Relaxed point defects in InBO3 (R-3c)

Each is one defect in a periodic cell, named by the atoms that it adds and removes. Nearby atoms may have rearranged, and its site needn't be the most stable one. Unless it was free, the lattice is the bulk crystal's, which may come from another functional.

O in place of one In atom (B16In15O49, charge -3), loosely relaxed in r2SCAN:
80
Lattice="-4.8408 -8.3846 0 -9.6816 0 0 -4.8408 -2.7949 -10.3415" pbc="T T T"
In -14.541 -11.154 -10.334
In -7.252 -6.957 -10.321
O -13.502 -9.734 -9.091
O -16.219 -8.599 -9.112
O -11.447 -8.535 -9.058
O -13.853 -6.827 -9.099
O -11.387 -2.588 -9.059
B -16.962 -9.782 -9.023
B -12.108 -9.763 -8.97
O -8.988 -6.767 -9.016
O -11.052 -5.579 -9.021
B -9.676 -5.577 -9.027
O -8.985 -4.386 -9.034
O -8.591 -9.803 -8.86
O -6.244 -5.719 -8.873
B -14.531 -5.615 -8.925
O -13.91 -4.464 -8.734
O -6.584 -2.478 -8.708
In -9.694 -8.451 -7.81
In -14.536 -8.386 -7.788
In -12.141 -4.153 -7.786
In -7.202 -4.167 -7.762
O -15.231 -10.004 -6.512
O -12.773 -8.199 -6.502
O -15.545 -6.987 -6.467
B -12.08 -7.007 -6.464
O -10.7 -7.024 -6.475
B -7.244 -6.975 -6.455
O -10.382 -4.004 -6.477
B -9.692 -2.809 -6.461
O -7.946 -8.152 -6.446
O -12.743 -5.812 -6.412
O -7.923 -5.773 -6.441
O -13.136 -2.836 -6.366
O -8.326 -2.818 -6.403
B -4.828 -2.789 -6.379
O -10.302 -9.952 -6.333
O -5.566 -3.946 -6.313
In -16.939 -9.775 -5.18
In -12.078 -9.777 -5.173
In -14.5 -5.589 -5.167
In -9.678 -5.611 -5.185
B -14.506 -8.373 -3.97
O -6.199 -8.313 -4.038
O -13.78 -7.207 -3.968
O -9.011 -1.201 -4.006
O -11.021 -8.361 -3.897
B -9.653 -8.372 -3.866
O -8.953 -7.183 -3.869
O -11.402 -5.407 -3.869
O -6.558 -5.374 -3.896
B -12.083 -4.205 -3.885
O -8.619 -4.197 -3.908
B -7.237 -4.19 -3.88
O -11.378 -3.032 -3.946
O -3.779 -4.199 -3.841
O -6.576 -2.981 -3.818
O -4.115 -1.18 -3.833
In -9.61 -2.797 -2.633
In -12.158 -6.991 -2.537
In -7.202 -7.031 -2.545
In -4.808 -2.779 -2.535
O -10.783 -1.181 -1.934
O -12.783 -8.628 -1.493
O -5.488 -6.724 -1.485
O -8.022 -8.556 -1.259
O -10.365 -6.746 -1.315
B -9.678 -5.557 -1.326
B -4.842 -5.579 -1.322
O -13.128 -5.532 -1.282
O -8.305 -5.547 -1.348
O -10.372 -4.36 -1.337
O -7.953 -2.597 -1.284
O -3.101 -2.58 -1.27
B -7.273 -1.373 -1.332
O -5.501 -4.343 -1.238
O -5.877 -1.427 -1.241
B -2.408 -1.352 -1.183
O -1.163 -1.385 -0.438
In -7.258 -4.177 -0.001

O in place of one In atom (B16In15O49, charge -5), loosely relaxed in r2SCAN:
80
Lattice="-4.8408 -8.3846 0 -9.6816 0 0 -4.8408 -2.7949 -10.3415" pbc="T T T"
In -14.503 -11.148 -10.323
O -6.903 -4.703 -10.112
O -16.233 -8.549 -9.177
B -16.972 -9.727 -9.081
O -13.493 -9.699 -9.067
O -11.41 -8.497 -9.074
O -13.648 -6.867 -9.086
O -11.408 -2.541 -9.107
O -8.978 -6.688 -8.992
O -11.095 -5.593 -9.03
B -9.726 -5.53 -8.967
O -8.6 -9.754 -8.888
B -12.1 -9.705 -8.937
O -13.865 -4.479 -8.875
B -14.381 -5.708 -8.826
O -9.152 -4.3 -8.848
O -6.551 -2.382 -8.615
O -15.641 -6.034 -8.407
In -7.107 -4.254 -8.013
In -9.69 -8.402 -7.82
In -14.592 -8.305 -7.816
In -12.139 -4.117 -7.829
O -15.223 -9.994 -6.572
O -12.78 -8.171 -6.52
O -7.969 -8.157 -6.465
B -12.099 -6.972 -6.482
O -10.716 -6.975 -6.472
O -10.415 -3.982 -6.47
B -9.678 -2.807 -6.502
B -7.251 -6.986 -6.387
O -12.787 -5.787 -6.447
O -7.89 -5.768 -6.419
O -5.561 -3.925 -6.384
O -13.138 -2.794 -6.436
O -8.322 -2.844 -6.429
B -4.835 -2.765 -6.42
O -10.292 -9.919 -6.336
O -15.567 -7.107 -6.237
In -16.913 -9.769 -5.2
In -12.107 -9.795 -5.227
In -9.64 -5.551 -5.18
In -4.881 -5.562 -5.171
O -11.358 -3.051 -4.068
B -14.507 -8.356 -3.972
O -6.197 -8.307 -4.039
O -9.013 -1.18 -4.037
O -11.038 -8.35 -3.936
B -9.666 -8.342 -3.923
O -13.789 -7.182 -3.946
O -8.955 -7.163 -3.893
O -11.401 -5.401 -3.881
O -6.594 -5.367 -3.856
B -12.087 -4.199 -3.948
B -7.268 -4.18 -3.85
O -3.783 -4.198 -3.942
O -8.648 -4.139 -3.856
O -6.575 -2.977 -3.865
O -4.131 -1.146 -3.93
In -9.71 -2.693 -2.562
In -4.822 -2.744 -2.613
In -7.171 -7.173 -2.481
In -12.135 -6.97 -2.538
O -10.815 -1.195 -1.836
O -3.046 -2.707 -1.64
O -12.75 -8.623 -1.517
O -5.45 -6.696 -1.474
O -8.264 -5.605 -1.36
O -7.912 -2.595 -1.355
B -7.241 -1.372 -1.361
O -10.337 -6.758 -1.34
B -9.638 -5.574 -1.331
B -4.794 -5.555 -1.332
O -13.087 -5.521 -1.269
O -10.305 -4.371 -1.294
O -5.456 -4.32 -1.277
O -8.017 -8.627 -1.226
O -5.85 -1.42 -1.248
B -2.312 -1.482 -1.114
In -7.206 -4.183 -0.099
In -2.384 -4.002 0

O in place of one In atom (B16In15O49, charge +2, atomic moments summing to 2.6 μB), loosely relaxed in r2SCAN:
80
Lattice="-4.8408 -8.3846 0 -9.6816 0 0 -4.8408 -2.7949 -10.3415" pbc="T T T"
In -14.592 -11.167 -10.308
In -12.098 -7.009 -10.333
In -7.273 -6.993 -10.339
O -13.507 -9.744 -9.055
O -16.252 -8.609 -9.062
O -11.401 -8.596 -9.058
O -13.871 -6.814 -9.075
O -9.014 -6.794 -9.095
O -11.077 -5.598 -9.053
B -9.694 -5.591 -9.066
O -6.244 -5.57 -9.07
O -9.003 -4.396 -9.06
B -16.955 -9.809 -9.018
B -12.127 -9.747 -9.025
O -8.623 -9.746 -8.958
B -14.564 -5.62 -9.041
O -13.806 -4.493 -8.989
O -11.429 -2.611 -9.012
O -6.713 -2.592 -8.965
In -14.549 -8.392 -7.693
In -9.683 -8.397 -7.719
In -12.106 -4.197 -7.708
In -7.283 -4.223 -7.705
O -12.798 -8.205 -6.465
O -7.942 -8.198 -6.45
O -15.571 -6.98 -6.464
B -12.112 -7.011 -6.466
O -10.737 -7.003 -6.482
B -7.266 -7.005 -6.459
O -7.969 -5.821 -6.477
O -10.376 -3.99 -6.46
O -5.536 -4.006 -6.454
B -4.849 -2.809 -6.45
O -15.226 -9.992 -6.441
O -10.379 -10.002 -6.445
O -12.797 -5.817 -6.45
O -13.153 -2.82 -6.42
B -9.692 -2.797 -6.449
O -8.319 -2.801 -6.446
In -14.506 -5.595 -5.173
In -9.694 -5.602 -5.22
In -7.274 -1.428 -5.169
In -2.435 -1.404 -5.161
O -11.08 -8.444 -3.88
B -9.71 -8.429 -3.897
O -9.058 -7.217 -3.945
O -11.378 -5.376 -3.888
O -6.549 -5.401 -3.899
B -12.075 -4.192 -3.859
O -8.614 -4.236 -3.917
B -7.237 -4.209 -3.893
O -11.403 -2.991 -3.857
B -14.543 -8.385 -3.849
O -6.241 -8.393 -3.845
O -13.854 -7.192 -3.847
O -3.769 -4.231 -3.812
O -6.564 -3.013 -3.837
O -9.002 -1.192 -3.837
O -4.14 -1.209 -3.833
In -12.066 -6.98 -2.663
In -7.386 -6.952 -2.708
In -9.635 -2.856 -2.661
In -4.792 -2.841 -2.596
O -12.571 -8.617 -1.341
O -8.014 -8.462 -1.251
O -5.627 -6.928 -1.324
O -10.376 -6.771 -1.305
B -9.697 -5.571 -1.305
O -8.319 -5.559 -1.327
O -5.535 -4.586 -1.305
O -10.395 -4.372 -1.308
O -7.988 -2.621 -1.284
O -2.917 -2.474 -1.297
B -7.221 -1.497 -1.292
O -10.659 -1.043 -1.279
O -13.127 -5.735 -1.221
B -4.787 -5.724 -1.237
O -5.841 -1.53 -1.235
B -2.463 -1.207 -1.214
O -5.16 -8.313 -0.737

O in place of one In atom (B16In15O49, charge -2, atomic moments summing to 0.9 μB), loosely relaxed in r2SCAN:
80
Lattice="-4.8408 -8.3846 0 -9.6816 0 0 -4.8408 -2.7949 -10.3415" pbc="T T T"
In -14.573 -11.145 -10.321
In -12.094 -6.972 -10.33
In -7.275 -7.014 -10.319
O -13.499 -9.746 -9.097
O -16.225 -8.597 -9.082
O -11.433 -8.563 -9.06
O -13.84 -6.844 -9.08
B -16.969 -9.782 -9.001
B -12.105 -9.779 -9.007
O -8.985 -6.767 -9.019
O -6.223 -5.669 -8.995
B -14.497 -5.623 -8.95
O -11.047 -5.584 -9.02
B -9.672 -5.574 -9.031
O -8.983 -4.382 -9.043
O -11.394 -2.586 -9.022
O -8.601 -9.802 -8.864
O -13.876 -4.473 -8.766
O -6.589 -2.526 -8.804
In -14.527 -8.405 -7.786
In -9.686 -8.445 -7.804
In -12.125 -4.162 -7.773
In -7.215 -4.179 -7.76
O -15.223 -9.998 -6.475
O -12.774 -8.202 -6.497
O -15.544 -6.979 -6.484
B -12.079 -7.013 -6.471
O -10.7 -7.036 -6.482
B -7.243 -6.982 -6.462
O -7.928 -5.783 -6.466
O -10.38 -3.995 -6.454
B -9.683 -2.805 -6.452
O -10.314 -9.967 -6.368
O -7.943 -8.159 -6.426
O -12.731 -5.811 -6.414
O -13.133 -2.84 -6.355
O -8.314 -2.806 -6.422
B -4.826 -2.796 -6.392
O -5.555 -3.961 -6.346
In -12.076 -9.772 -5.18
In -7.259 -9.775 -5.166
In -14.468 -5.588 -5.186
In -9.69 -5.63 -5.212
O -13.784 -7.221 -3.971
O -8.592 -4.234 -3.963
O -9.004 -1.217 -3.961
B -14.505 -8.387 -3.933
O -11.029 -8.366 -3.901
B -9.66 -8.378 -3.867
O -6.2 -8.358 -3.935
O -8.963 -7.186 -3.884
O -11.385 -5.389 -3.862
O -6.526 -5.379 -3.936
B -7.211 -4.2 -3.927
O -11.371 -2.999 -3.86
B -12.067 -4.19 -3.849
O -3.763 -4.189 -3.831
O -6.575 -2.984 -3.841
O -4.12 -1.185 -3.828
In -9.549 -2.862 -2.666
In -12.142 -6.992 -2.55
In -7.238 -6.953 -2.583
In -4.825 -2.787 -2.538
O -10.763 -1.232 -1.747
O -12.784 -8.618 -1.481
O -5.518 -6.737 -1.49
O -8.32 -5.516 -1.36
O -8.05 -8.521 -1.306
O -10.377 -6.726 -1.301
B -4.862 -5.593 -1.334
O -13.147 -5.549 -1.304
B -9.693 -5.538 -1.318
O -5.515 -4.351 -1.254
O -10.387 -4.337 -1.328
O -7.957 -2.591 -1.283
B -7.274 -1.366 -1.33
O -3.096 -2.554 -1.226
O -5.876 -1.421 -1.25
B -2.516 -1.31 -1.192
O -1.183 -1.195 -0.356

O in place of one In atom (B16In15O49, charge -4, atomic moments summing to 0.9 μB), loosely relaxed in r2SCAN:
80
Lattice="-4.8408 -8.3846 0 -9.6816 0 0 -4.8408 -2.7949 -10.3415" pbc="T T T"
In -7.216 -6.8 -10.333
O -6.772 -4.543 -10.206
O -16.222 -8.563 -9.17
B -16.952 -9.747 -9.07
O -13.484 -9.714 -9.089
O -11.415 -8.491 -9.077
O -13.697 -6.866 -9.058
O -11.379 -2.559 -9.093
O -8.963 -6.719 -9.027
O -11.053 -5.57 -9.029
B -9.682 -5.546 -9.01
O -9.031 -4.341 -8.969
O -8.579 -9.785 -8.878
B -12.093 -9.706 -8.942
B -14.431 -5.706 -8.821
O -13.896 -4.487 -8.833
O -6.537 -2.373 -8.598
O -15.74 -5.993 -8.489
In -7.099 -4.205 -7.919
In -14.578 -8.354 -7.804
In -9.684 -8.435 -7.826
In -12.146 -4.124 -7.828
O -15.215 -10.007 -6.536
O -12.777 -8.186 -6.521
O -7.96 -8.158 -6.466
B -12.089 -6.989 -6.493
O -10.708 -7 -6.494
O -10.393 -4 -6.5
B -9.672 -2.819 -6.496
B -7.242 -6.987 -6.403
O -12.767 -5.797 -6.45
O -7.887 -5.772 -6.432
O -5.545 -3.935 -6.356
O -13.123 -2.811 -6.413
O -8.312 -2.846 -6.433
B -4.818 -2.772 -6.396
O -10.279 -9.93 -6.321
O -15.554 -7.106 -6.256
In -16.924 -9.764 -5.194
In -12.094 -9.783 -5.221
In -9.66 -5.581 -5.207
In -4.841 -5.58 -5.171
O -13.793 -7.202 -3.952
O -11.364 -3.036 -4.014
O -9.001 -1.198 -4.005
B -14.504 -8.377 -3.936
O -6.199 -8.367 -3.938
O -11.038 -8.346 -3.924
B -9.667 -8.35 -3.915
O -8.957 -7.167 -3.906
O -11.398 -5.398 -3.884
O -6.582 -5.369 -3.882
B -12.084 -4.198 -3.929
O -8.648 -4.178 -3.887
B -7.269 -4.189 -3.881
O -3.779 -4.199 -3.919
O -6.597 -2.981 -3.869
O -4.135 -1.157 -3.918
In -4.857 -2.755 -2.623
In -9.664 -2.748 -2.6
In -7.208 -7.055 -2.519
In -12.147 -6.962 -2.537
O -10.784 -1.252 -1.75
O -3.117 -2.662 -1.557
O -12.767 -8.608 -1.5
O -5.466 -6.698 -1.49
O -8.29 -5.553 -1.351
B -7.258 -1.357 -1.352
O -8.034 -8.591 -1.316
O -10.35 -6.736 -1.341
B -9.662 -5.55 -1.321
B -4.813 -5.553 -1.334
O -13.104 -5.504 -1.27
O -10.337 -4.346 -1.291
O -5.486 -4.322 -1.278
O -7.929 -2.583 -1.331
O -5.865 -1.41 -1.258
B -2.406 -1.434 -1.168
In -7.222 -4.157 -0.058
In -9.667 -8.342 -0.015

B in place of one O atom (B17In16O47, charge +1), loosely relaxed in r2SCAN:
80
Lattice="-4.8408 -8.3846 0 -9.6816 0 0 -4.8408 -2.7949 -10.3415" pbc="T T T"
In -7.266 -6.984 -10.331
In -12.102 -6.939 -10.291
B -12.098 -9.756 -9.06
O -13.472 -9.71 -9.076
O -11.368 -8.583 -9.05
O -8.984 -4.446 -9.082
O -14 -4.185 -9.054
O -11.206 -2.599 -9.135
O -6.614 -2.588 -9.102
B -16.814 -9.895 -9.023
O -16.338 -8.614 -9.02
O -8.99 -6.835 -9.029
O -13.819 -6.621 -8.966
O -11.049 -5.618 -8.952
B -9.679 -5.635 -9.033
O -6.26 -5.565 -9.027
B -14.58 -5.487 -8.999
O -18.222 -10.155 -8.773
B -13.684 -3.063 -7.996
In -14.515 -8.366 -7.759
In -9.699 -8.378 -7.703
In -7.366 -4.225 -7.739
In -11.866 -4.196 -7.535
B -5.13 -2.86 -6.825
O -15.241 -10.015 -6.453
O -12.791 -8.204 -6.454
B -7.26 -7.039 -6.455
O -7.982 -5.874 -6.461
O -8.249 -2.685 -6.5
O -10.35 -9.989 -6.408
O -7.939 -8.254 -6.436
O -15.567 -7.023 -6.448
B -12.108 -7.014 -6.387
O -10.724 -7.01 -6.39
O -10.17 -4.014 -6.35
B -9.608 -2.76 -6.409
O -12.77 -5.821 -6.321
O -5.75 -3.994 -6.33
In -4.852 -5.587 -5.161
In -12.064 -9.765 -5.122
In -16.862 -9.705 -5.07
In -9.654 -5.645 -5.097
B -9.653 -8.4 -3.862
O -8.947 -7.218 -3.863
O -6.546 -5.365 -3.854
B -12.09 -4.176 -3.881
O -8.621 -4.212 -3.858
B -7.245 -4.18 -3.85
O -3.782 -4.15 -3.928
O -11.387 -2.985 -3.912
O -8.984 -1.186 -3.867
O -4.13 -1.214 -3.896
B -14.478 -8.358 -3.842
O -11.023 -8.376 -3.836
O -6.176 -8.329 -3.826
O -13.79 -7.172 -3.844
O -11.386 -5.355 -3.811
O -6.604 -2.971 -3.794
In -7.273 -6.925 -2.572
In -9.631 -2.824 -2.591
In -4.856 -2.79 -2.59
In -12.074 -6.967 -2.548
O -10.744 -1.454 -1.378
B -2.435 -1.433 -1.356
O -12.793 -8.551 -1.271
O -7.916 -8.597 -1.348
O -10.328 -6.756 -1.311
O -5.565 -6.718 -1.304
B -9.663 -5.559 -1.268
O -8.283 -5.54 -1.261
B -4.846 -5.541 -1.265
O -5.518 -4.349 -1.26
O -3.129 -2.611 -1.316
B -7.261 -1.368 -1.254
O -5.889 -1.386 -1.299
O -13.157 -5.607 -1.218
O -10.356 -4.368 -1.243
O -7.981 -2.543 -1.205
In -4.965 -8.367 -0.208
In -9.59 -8.393 -0.067

B in place of one O atom (B17In16O47, charge +3), loosely relaxed in r2SCAN:
80
Lattice="-4.8408 -8.3846 0 -9.6816 0 0 -4.8408 -2.7949 -10.3415" pbc="T T T"
O -10.98 -5.7 -9.099
B -9.603 -5.662 -9.082
B -16.927 -9.943 -8.97
O -13.254 -9.92 -8.995
B -11.892 -9.799 -8.996
O -16.335 -8.718 -9.017
O -11.285 -8.588 -9.016
O -8.897 -6.836 -9.009
O -13.792 -6.613 -8.996
B -14.569 -5.492 -8.971
O -6.236 -5.526 -9.008
O -8.974 -4.438 -9.041
O -11.366 -2.713 -8.971
O -6.169 -2.604 -8.962
O -8.694 -10.093 -8.901
O -13.914 -4.159 -8.916
B -4.668 -2.83 -8.324
In -14.493 -8.406 -7.776
In -11.911 -4.404 -7.798
In -9.692 -8.28 -7.62
In -7.387 -4.281 -7.647
B -5.173 -2.786 -6.725
O -15.279 -9.983 -6.465
O -12.812 -8.156 -6.463
O -15.567 -7.017 -6.474
O -12.856 -5.744 -6.475
O -7.932 -8.268 -6.426
B -7.255 -7.052 -6.441
B -12.157 -6.953 -6.441
O -10.781 -6.899 -6.437
O -8.001 -5.895 -6.428
O -10.393 -3.982 -6.42
B -9.717 -2.774 -6.436
O -8.343 -2.768 -6.443
O -10.352 -9.92 -6.305
O -5.73 -3.952 -6.276
In -9.685 -5.583 -5.108
In -4.881 -5.592 -5.129
In -7.286 -1.378 -5.094
In -7.153 -9.651 -4.996
O -3.784 -4.108 -3.999
B -9.665 -8.382 -3.855
O -13.75 -7.153 -3.87
O -8.99 -7.18 -3.859
O -11.4 -5.327 -3.854
O -8.626 -4.209 -3.864
B -12.097 -4.142 -3.916
O -11.383 -2.961 -3.907
O -11.033 -8.379 -3.847
B -14.465 -8.321 -3.836
O -6.161 -8.271 -3.783
O -6.554 -5.355 -3.834
B -7.244 -4.169 -3.839
O -6.619 -2.953 -3.773
O -9.006 -1.165 -3.838
O -4.1 -1.172 -3.846
In -12.006 -6.925 -2.596
In -7.323 -6.925 -2.576
In -9.628 -2.867 -2.604
In -4.828 -2.791 -2.618
O -10.726 -1.531 -1.351
O -12.668 -8.545 -1.316
O -5.579 -6.691 -1.334
B -4.822 -5.533 -1.297
O -5.484 -4.342 -1.274
O -3.132 -2.622 -1.275
B -2.426 -1.457 -1.297
B -7.191 -1.395 -1.276
O -5.827 -1.419 -1.258
O -7.842 -8.594 -1.223
O -10.338 -6.795 -1.212
O -13.136 -5.631 -1.248
B -9.667 -5.598 -1.218
O -8.291 -5.594 -1.215
O -10.348 -4.405 -1.233
O -7.97 -2.526 -1.197
In -14.531 -8.388 -0.51
In -12.07 -4.22 -0.002
In -7.24 -4.208 -0.035
In -4.767 -0.026 -0.002

B in place of one O atom (B17In16O47, charge +5), loosely relaxed in r2SCAN:
80
Lattice="-4.8408 -8.3846 0 -9.6816 0 0 -4.8408 -2.7949 -10.3415" pbc="T T T"
O -13.767 -4.49 -9.253
B -9.66 -5.627 -9.161
O -8.901 -6.754 -9.051
O -11.026 -5.755 -9.141
B -14.535 -5.632 -9.107
O -6.232 -5.542 -9.057
O -9.097 -4.382 -9.112
O -11.353 -8.581 -8.98
O -13.86 -6.84 -9.045
O -11.462 -2.543 -9.044
O -13.282 -9.976 -8.908
O -16.452 -8.591 -8.904
B -17.043 -9.807 -8.794
B -11.933 -9.787 -8.821
O -8.768 -9.975 -8.465
O -6.181 -2.569 -8.527
In -11.97 -4.288 -8.092
In -14.532 -8.452 -7.826
In -7.454 -4.222 -7.845
In -9.794 -8.022 -7.636
B -4.905 -2.249 -7.473
O -4.216 -3.432 -6.882
O -15.637 -6.964 -6.608
O -15.305 -9.968 -6.467
O -10.311 -9.782 -6.539
B -7.334 -6.956 -6.514
O -7.985 -5.738 -6.461
O -10.525 -3.971 -6.48
B -9.781 -2.794 -6.455
O -8.042 -8.112 -6.37
O -10.934 -6.7 -6.414
O -13.069 -5.567 -6.367
O -8.39 -2.821 -6.446
O -12.96 -7.996 -6.33
B -12.273 -6.836 -6.332
B -13.469 -4.271 -5.915
In -12.066 -9.787 -5.204
In -9.673 -5.544 -5.082
In -7.2 -9.609 -5.049
In -5.174 -6.222 -4.893
O -13.402 -4.064 -4.556
B -12.016 -4.147 -4.031
O -6.462 -3.073 -4.04
O -11.033 -8.399 -3.905
B -9.662 -8.391 -3.881
O -6.086 -8.234 -3.881
O -8.614 -4.165 -3.883
B -7.246 -4.19 -3.884
O -11.419 -2.948 -3.906
O -8.966 -1.295 -3.875
O -4.105 -1.199 -3.86
O -8.981 -7.19 -3.833
O -11.458 -5.353 -3.844
B -14.389 -8.479 -3.742
O -13.663 -7.303 -3.678
O -6.622 -5.425 -3.747
In -9.656 -2.854 -2.558
In -4.915 -2.742 -2.561
In -11.973 -7.015 -2.484
In -7.317 -7.038 -2.438
O -5.497 -4.43 -1.351
O -3.131 -2.659 -1.365
O -7.871 -2.648 -1.377
O -10.745 -1.449 -1.368
O -12.786 -8.627 -1.285
O -10.356 -4.391 -1.262
B -2.441 -1.473 -1.316
B -7.246 -1.429 -1.304
O -5.871 -1.367 -1.267
O -7.918 -8.639 -1.185
O -10.373 -6.756 -1.167
O -5.559 -6.803 -1.159
O -13.131 -5.669 -1.23
B -9.677 -5.576 -1.23
O -8.313 -5.626 -1.242
B -4.82 -5.627 -1.249
In -7.269 -4.267 -0.065
In -9.689 -0.108 -0.118
In -9.669 -8.341 -0.006
In -12.079 -4.226 -0.034

B in place of one O atom (B17In16O47, charge -1), loosely relaxed in r2SCAN:
80
Lattice="-4.8408 -8.3846 0 -9.6816 0 0 -4.8408 -2.7949 -10.3415" pbc="T T T"
In -12.09 -6.953 -10.28
In -7.289 -6.98 -10.337
In -14.523 -2.809 -10.331
In -9.675 -2.801 -10.325
B -16.933 -9.787 -9.086
O -13.47 -9.79 -9.067
B -12.098 -9.796 -9.081
O -8.632 -9.787 -9.063
O -16.255 -8.589 -9.1
O -11.403 -8.607 -9.088
O -13.866 -6.808 -9.062
O -9.068 -6.795 -9.081
B -14.547 -5.605 -9.077
O -6.248 -5.611 -9.052
O -13.856 -4.432 -9.12
O -9.016 -4.413 -9.056
O -11.412 -2.588 -9.093
O -6.589 -2.609 -9.102
O -11.113 -5.55 -8.961
B -9.747 -5.586 -9.02
In -14.514 -8.413 -7.783
In -9.708 -8.432 -7.755
In -7.313 -4.194 -7.797
In -12.225 -4.041 -7.563
O -10.509 -10.074 -6.607
O -7.972 -8.187 -6.556
O -15.129 -9.997 -6.517
O -12.772 -8.272 -6.496
B -12.098 -7.071 -6.467
O -15.589 -7.045 -6.514
B -7.286 -7.012 -6.537
O -12.822 -5.929 -6.473
O -7.955 -5.818 -6.497
B -9.622 -2.809 -6.451
O -10.719 -7.053 -6.442
O -5.75 -4.074 -6.414
O -10.264 -4.018 -6.423
O -8.248 -2.813 -6.432
B -5.036 -2.886 -6.288
B -13.224 -3.069 -5.713
In -14.547 -5.676 -5.262
In -9.644 -5.618 -5.195
In -7.255 -1.407 -5.162
In -16.895 -9.743 -5.147
O -13.286 -4.028 -4.414
B -11.937 -4.182 -3.956
B -14.497 -8.381 -3.864
O -11.065 -8.368 -3.879
O -6.193 -8.357 -3.886
O -13.813 -7.183 -3.875
O -8.989 -7.155 -3.861
O -11.391 -5.429 -3.894
O -8.567 -4.219 -3.858
B -7.197 -4.21 -3.864
O -6.516 -3.005 -3.853
B -9.687 -8.35 -3.771
O -6.489 -5.394 -3.846
O -8.97 -1.188 -3.848
O -11.291 -3.053 -3.654
O -4.133 -1.091 -3.577
In -12.085 -6.994 -2.581
In -7.259 -6.989 -2.566
In -4.828 -2.759 -2.553
In -9.591 -2.822 -2.516
O -13.147 -5.509 -1.422
O -12.79 -8.581 -1.292
O -10.339 -6.796 -1.311
O -5.499 -6.77 -1.298
B -9.661 -5.595 -1.264
O -8.281 -5.578 -1.268
B -4.843 -5.569 -1.341
O -5.542 -4.378 -1.33
O -7.914 -2.585 -1.258
O -3.111 -2.576 -1.271
O -10.709 -1.398 -1.299
B -7.247 -1.38 -1.253
B -2.401 -1.388 -1.28
O -7.906 -8.567 -1.23
O -10.355 -4.414 -1.232
O -5.881 -1.389 -1.246

B in place of one O atom (B17In16O47, charge -3), relaxed in r2SCAN:
80
Lattice="-4.8408 -8.3846 0 -9.6816 0 0 -4.8408 -2.7949 -10.3415" pbc="T T T"
In -7.284 -6.979 -10.305
In -12.108 -6.938 -10.316
O -13.837 -4.445 -9.185
O -11.396 -2.589 -9.16
B -16.911 -9.791 -9.061
O -13.467 -9.765 -9.085
B -12.091 -9.773 -9.081
O -11.389 -8.585 -9.065
O -13.893 -6.822 -9.142
B -14.546 -5.602 -9.115
O -9.011 -4.396 -9.089
O -6.568 -2.581 -9.098
O -8.611 -9.834 -8.979
O -16.247 -8.587 -9.034
O -9.027 -6.775 -8.999
B -9.722 -5.582 -9.026
O -6.242 -5.601 -9.049
O -11.092 -5.545 -9.02
In -7.325 -4.188 -7.794
In -9.652 -8.457 -7.7
In -14.499 -8.347 -7.725
In -12.169 -4.104 -7.626
O -12.873 -6.054 -6.706
O -10.162 -4.006 -6.575
O -15.124 -9.984 -6.536
O -12.702 -8.356 -6.517
O -7.914 -8.159 -6.481
B -12.081 -7.127 -6.549
O -10.704 -7.057 -6.482
B -7.229 -6.972 -6.455
O -7.946 -5.797 -6.456
O -5.717 -4.047 -6.51
B -9.58 -2.774 -6.509
O -8.205 -2.753 -6.455
O -10.305 -10.067 -6.423
O -15.537 -6.962 -6.437
B -4.879 -2.959 -6.24
B -13.038 -3.336 -5.745
In -9.695 -5.57 -5.22
In -14.355 -5.444 -5.205
In -12.114 -1.471 -5.16
In -7.188 -1.416 -5.124
O -11.493 -5.373 -4.153
B -12.262 -4.078 -4.196
B -14.518 -8.391 -3.924
O -6.216 -8.397 -3.905
O -11.095 -8.313 -3.852
O -13.839 -7.196 -3.949
O -9.019 -7.128 -3.862
O -6.531 -5.391 -3.889
O -8.603 -4.203 -3.874
B -7.228 -4.21 -3.873
O -8.987 -1.199 -3.899
B -9.718 -8.323 -3.78
O -6.541 -3.011 -3.837
O -11.44 -2.992 -3.652
O -4.176 -1.087 -3.644
O -3.793 -4.427 -3.39
In -12.15 -6.785 -2.675
In -7.25 -6.979 -2.636
In -9.706 -2.816 -2.596
In -4.775 -2.807 -2.557
O -12.785 -8.548 -1.368
O -10.371 -6.776 -1.357
O -7.914 -8.538 -1.268
O -5.545 -6.786 -1.311
B -9.677 -5.589 -1.294
O -8.298 -5.578 -1.296
O -10.382 -4.413 -1.257
O -7.958 -2.567 -1.333
O -10.714 -1.376 -1.275
B -7.27 -1.364 -1.34
O -5.896 -1.41 -1.292
B -4.854 -5.598 -1.21
O -5.522 -4.398 -1.195
O -3.126 -2.525 -1.152
B -2.404 -1.363 -1.243
O -13.165 -5.686 -1.068
In -14.48 -8.381 -0.015
In -9.684 -8.374 -0.044
